Relaxed surfaces of OTi2Na2Ge2 (I4/mmm)

Miller indices refer to the conventional cell with roughly a = 4.0 Å, c = 15.6 Å. A slab's termination, or an adsorbate's site, needn't be the most stable one. Unless it was free, the lattice is the bulk crystal's, which may come from another functional.

A (001) slab (4 Ge, 4 Na, 2 O and 4 Ti atoms), relaxed in r2SCAN:
14
Lattice="4.0548 0 0 0 4.0548 0 0 0 28.3241" pbc="T T F"
Na 0 0 7.468
Ge 2.027 2.027 8.457
O 0 0 10.229
Ti 2.027 0 10.245
Ti 0 2.027 10.245
Ge 2.027 2.027 12.061
Na 0 0 13.1
Na 2.027 2.027 15.224
Ge 0 0 16.263
Ti 2.027 0 18.08
Ti 0 2.027 18.08
O 2.027 2.027 18.095
Ge 0 0 19.868
Na 2.027 2.027 20.856

A (102) slab (12 Ge, 12 Na, 6 O and 12 Ti atoms), relaxed in r2SCAN:
42
Lattice="4.0548 0 0 0 17.6113 0 0 0 25.4774" pbc="T T F"
Ge 0 6.525 7.273
Na 2.027 10.702 7.723
O 0 15.901 8.387
Na 2.027 4.115 8.473
Ti 2.027 7.303 8.482
Ti 2.027 15.72 8.547
Ge 0 8.772 8.78
Ge 2.027 13.315 9.284
Na 0 0.582 9.617
Ti 0 6.135 10.117
O 2.027 6.212 10.067
Ti 0 14.82 10.164
Na 0 11.408 10.527
Ge 0 3.576 10.737
Ge 2.027 16.468 10.957
Na 2.027 8.577 11.387
Ti 2.027 5.106 11.782
Ti 2.027 13.888 11.942
O 0 13.964 12.005
Na 2.027 1.706 12.214
Ge 0 6.672 12.696
Ge 2.027 11.343 12.781
Na 0 16.309 13.263
Ti 0 4.127 13.536
O 2.027 4.051 13.473
Ti 0 12.909 13.695
Na 0 9.438 14.09
Ge 0 1.547 14.52
Ge 2.027 14.439 14.74
Na 2.027 6.607 14.951
Ti 2.027 3.195 15.313
O 0 11.803 15.41
Ti 2.027 11.88 15.361
Na 2.027 17.433 15.86
Ge 0 4.7 16.193
Ge 2.027 9.243 16.698
Ti 0 2.295 16.931
Ti 0 10.711 16.996
Na 0 13.9 17.005
O 2.027 2.114 17.091
Na 0 7.313 17.754
Ge 2.027 11.49 18.205

A (101) slab (16 Ge, 16 Na, 8 O and 16 Ti atoms), relaxed in r2SCAN with the first 26 atoms held:
56
Lattice="8.1096 0 0 -2.0274 8.0752 0 0 0 30.5198" pbc="T T F"
Ti 0 6.039 12.049
O 2.027 6.039 12.049
Ti 4.055 6.039 12.049
O 6.082 6.039 12.049
Na 0 0.717 12.763
Na 4.055 0.717 12.763
Ge 0 3.786 13.559
Ge 4.055 3.786 13.559
Ti 2.027 5.53 14.011
Ti 6.082 5.53 14.011
Ge 0 7.274 14.464
Ge 4.055 7.274 14.464
Na 2.027 2.268 15.26
Na 6.082 2.268 15.26
Ti 0 5.021 15.974
O 2.027 5.021 15.974
Ti 4.055 5.021 15.974
O 6.082 5.021 15.974
Na 2.027 7.774 16.688
Na 6.082 7.774 16.688
Ge 0 2.768 17.484
Ge 4.055 2.768 17.484
Ti 2.027 4.512 17.936
Ti 6.082 4.512 17.936
Ge 0 6.256 18.389
Ge 4.055 6.256 18.389
Na 2.027 4.74 7.456
O 2.03 7.142 8.066
O 6.077 7.254 8.123
Ti -0.028 7.11 8.317
Ti 4.076 7.091 8.334
Na -0.029 1.717 8.877
Na 4.084 1.75 8.883
Ge -0.024 4.877 9.512
Ge 4.076 4.865 9.523
Ti 2.019 6.596 10.124
Ti 6.088 6.564 10.1
Ge 2.034 0.279 10.511
Ge 6.074 0.268 10.522
Na 6.089 3.347 11.324
Na 2.02 3.356 11.309
Na 6.094 1.224 19.243
Na 2.012 1.257 19.256
Ti 4.051 4.05 19.787
Ti 0.001 3.957 19.896
O 2.023 3.988 19.901
O 6.086 4.027 19.905
Na 1.92 6.684 20.78
Na 6.208 6.692 20.835
Ge 4.06 1.721 21.461
Ge -0.019 1.926 21.691
Ti 2.257 3.448 21.775
Ti 5.855 3.463 21.766
Ge 4.043 5.163 22.319
Ge 0.005 4.212 22.697
Na 6.042 0.154 23.158

A (112) slab (16 Ge, 16 Na, 8 O and 16 Ti atoms), relaxed in r2SCAN:
56
Lattice="8.3258 0 0 0 11.4687 0 0 0 25.5872" pbc="T T F"
Na 2.449 0 7.439
O 0.122 0 7.676
Ge 1.702 3.004 8.032
Na 2.864 5.734 7.996
Ge 1.702 8.464 8.032
Ti 8.201 1.405 8.835
Ti 8.201 10.064 8.835
Na 4.701 2.823 8.985
Ti 8.125 4.249 9.035
Ti 8.125 7.219 9.035
Na 4.701 8.646 8.985
Ge 5.993 5.734 9.212
Ge 5.879 0 9.465
O 7.443 2.844 10.12
O 7.443 8.625 10.12
Ge 0.818 0 10.825
Ge 0.844 5.734 10.823
Na 1.77 2.861 11.186
Na 1.77 8.608 11.186
Ti 6.875 1.404 11.436
Ti 6.875 10.065 11.436
Ti 6.779 4.263 11.474
Ti 6.779 7.206 11.474
Na 3.714 0 11.704
Na 3.77 5.734 11.679
Ge 4.701 2.819 12.137
Ge 4.701 8.65 12.137
O 6.257 5.734 12.729
O 6.445 0 12.858
Ge 8.001 2.915 13.45
Ge 8.001 8.553 13.45
Na 0.606 0 13.909
Na 0.662 5.734 13.883
Ti 5.923 1.471 14.113
Ti 5.923 9.998 14.113
Ti 5.827 4.33 14.152
Ti 5.827 7.139 14.152
Na 2.606 2.874 14.402
Na 2.606 8.595 14.402
Ge 3.532 0 14.764
Ge 3.558 5.734 14.762
O 5.259 2.89 15.467
O 5.259 8.578 15.467
Ge 6.823 5.734 16.122
Ge 6.709 0 16.375
Ti 4.577 1.485 16.552
Na 8.001 2.911 16.602
Na 8.001 8.558 16.602
Ti 4.577 9.984 16.552
Ti 4.501 4.33 16.753
Ti 4.501 7.139 16.753
Na 1.513 0 17.591
Ge 2.675 2.73 17.555
Ge 2.675 8.739 17.555
O 4.254 5.734 17.911
Na 1.927 5.734 18.148

A (101) slab (16 Ge, 16 Na, 8 O and 16 Ti atoms), relaxed in r2SCAN:
56
Lattice="4.0548 0 0 0 16.1504 0 0 0 30.5198" pbc="T T F"
O 0 0.064 7.33
Ti 2.027 16.076 7.535
Na 0 2.528 7.917
Na 2.027 10.932 8.058
Ge 0 6.562 8.672
Ge 2.027 13.937 8.857
Ti 0 15.611 9.325
Ge 0 9.212 9.431
Ti 2.027 7.705 9.571
Ge 2.027 1.32 9.667
Na 2.027 4.476 10.46
Na 0 12.422 10.586
O 0 15.22 11.301
Ti 2.027 15.183 11.292
O 2.027 7.145 11.41
Ti 0 7.083 11.477
Na 0 1.763 11.96
Na 2.027 9.806 12.05
Ge 0 4.84 12.806
Ge 2.027 12.916 12.759
Ti 0 14.674 13.249
Ti 2.027 6.553 13.372
Ge 2.027 0.241 13.717
Ge 0 8.3 13.81
Na 2.027 3.288 14.548
Na 0 11.388 14.475
O 0 14.136 15.212
Ti 2.027 14.129 15.21
Ti 0 6.024 15.31
O 2.027 6.018 15.308
Na 0 0.715 15.972
Na 2.027 8.766 16.044
Ge 2.027 11.854 16.71
Ge 0 3.762 16.803
Ti 0 13.6 17.148
Ti 2.027 5.479 17.271
Ge 2.027 15.314 17.714
Ge 0 7.238 17.761
Na 0 10.348 18.47
Na 2.027 2.24 18.56
Ti 2.027 13.07 19.043
O 0 13.009 19.109
O 2.027 4.934 19.218
Ti 0 4.971 19.228
Na 2.027 7.731 19.934
Na 0 15.678 20.06
Ge 0 2.683 20.853
Ti 0 12.449 20.948
Ge 2.027 10.942 21.088
Ti 2.027 4.542 21.195
Ge 0 6.217 21.663
Ge 2.027 13.591 21.848
Na 0 9.222 22.461
Na 2.027 1.475 22.603
Ti 0 4.078 22.984
O 2.027 3.939 23.19

A (100) slab (12 Ge, 12 Na, 6 O and 12 Ti atoms), relaxed in r2SCAN:
42
Lattice="4.0548 0 0 0 15.6331 0 0 0 24.957" pbc="T T F"
O 0 0 7.178
Na 0 2.913 7.307
Ge 0 6.352 7.315
Ge 0 9.281 7.315
Na 0 12.72 7.307
Ti 2.027 0 7.439
Ti 2.027 7.817 7.684
Ge 2.027 1.828 9.195
Ge 2.027 13.805 9.195
Ti 0 0 9.29
Na 2.027 5.069 9.488
Na 2.027 10.565 9.488
O 2.027 7.817 9.634
Ti 0 7.817 9.705
O 0 0 11.293
Ti 2.027 0 11.321
Na 0 2.845 11.336
Na 0 12.788 11.336
Ge 0 6.004 11.632
Ge 0 9.629 11.632
Ti 2.027 7.817 11.659
Ti 0 0 13.298
Ge 2.027 1.813 13.325
Ge 2.027 13.82 13.325
Na 2.027 4.971 13.622
Ti 0 7.817 13.636
Na 2.027 10.662 13.622
O 2.027 7.817 13.664
O 0 0 15.323
Ti 2.027 0 15.252
Na 0 2.748 15.469
Na 0 12.885 15.469
Ti 2.027 7.817 15.667
Ge 0 5.989 15.762
Ge 0 9.644 15.762
Ti 0 0 17.273
Ti 0 7.817 17.518
Ge 2.027 1.464 17.642
Na 2.027 4.904 17.65
Na 2.027 10.729 17.65
Ge 2.027 14.169 17.642
O 2.027 7.817 17.779

A (107) slab (12 Ge, 12 Na, 6 O and 12 Ti atoms), relaxed in r2SCAN with the first 16 atoms held:
42
Lattice="4.0548 0 0 -2.0274 16.2021 0 0 0 27.7569" pbc="T T F"
O 0 14.645 11.922
Ti 2.027 14.645 11.922
Ge 0 1.088 12.522
Na 2.027 3.367 12.457
Ti 0 12.87 12.9
Na 0 6.17 13.344
Ge 2.027 8.449 13.279
O 0 11.094 13.878
Ti 2.027 11.094 13.878
Na 0 16.017 14.413
Ge 2.027 13.739 14.478
Ti 0 9.318 14.857
Ge 2.027 4.897 15.235
Na 0 2.618 15.3
O 0 7.542 15.835
Ti 2.027 7.542 15.835
Na 2.027 1.013 7.608
Ge 0 3.777 7.813
Ti 2.027 3.761 9.241
Ge 2.027 15.635 9.343
Na 0 13.314 9.481
Ti 0 1.934 10.045
O 2.027 1.995 9.988
Ge 0 4.805 10.334
Na 2.027 6.907 10.539
Ti 2.027 0.197 10.961
Ge 2.027 12.009 11.33
Na 0 9.823 11.491
Na 0 12.387 16.281
Ge 2.027 10.175 16.416
Ti 0 5.771 16.818
Ge 2.027 1.329 17.115
Na 2.027 15.405 17.218
O 0 4.012 17.82
Ti 2.027 4.001 17.82
Na 0 8.883 18.258
Ge 2.027 6.609 18.378
Ti 0 2.229 18.78
O 0 0.303 19.538
Ti 2.027 0.531 19.518
Na 0 5.239 20.224
Ge 2.027 2.914 20.29

A (101) slab (8 Ge, 8 Na, 4 O and 8 Ti atoms), relaxed in r2SCAN with the first 11 atoms held:
28
Lattice="4.0548 0 0 -2.0274 8.0752 0 0 0 29.8058" pbc="T T F"
Na 0 1.735 12.049
Ge 0 4.804 12.845
Ti 2.027 6.548 13.297
Ge 2.027 0.217 13.75
Na 2.027 3.286 14.546
Ti 0 6.039 15.26
O 2.027 6.039 15.26
Na 0 0.717 15.974
Ge 0 3.786 16.77
Ti 2.027 5.53 17.222
Ge 0 7.274 17.675
O 0 0.143 7.426
Ti 2.027 0.008 7.618
Na 0 2.728 8.147
Ge 0 5.884 8.854
Ti 2.027 7.514 9.375
Ge 2.027 1.281 9.802
Na 2.027 4.326 10.605
Ti 0 7.03 11.328
O 2.027 7.039 11.336
Na 2.027 2.315 18.571
Ti 0 5.031 19.121
O 2.027 4.989 19.176
Na 2.027 7.738 19.904
Ge 0 2.933 21.03
Ti 2.027 4.603 21.082
Ge 0 6.076 21.654
Na 2.027 1.201 22.402
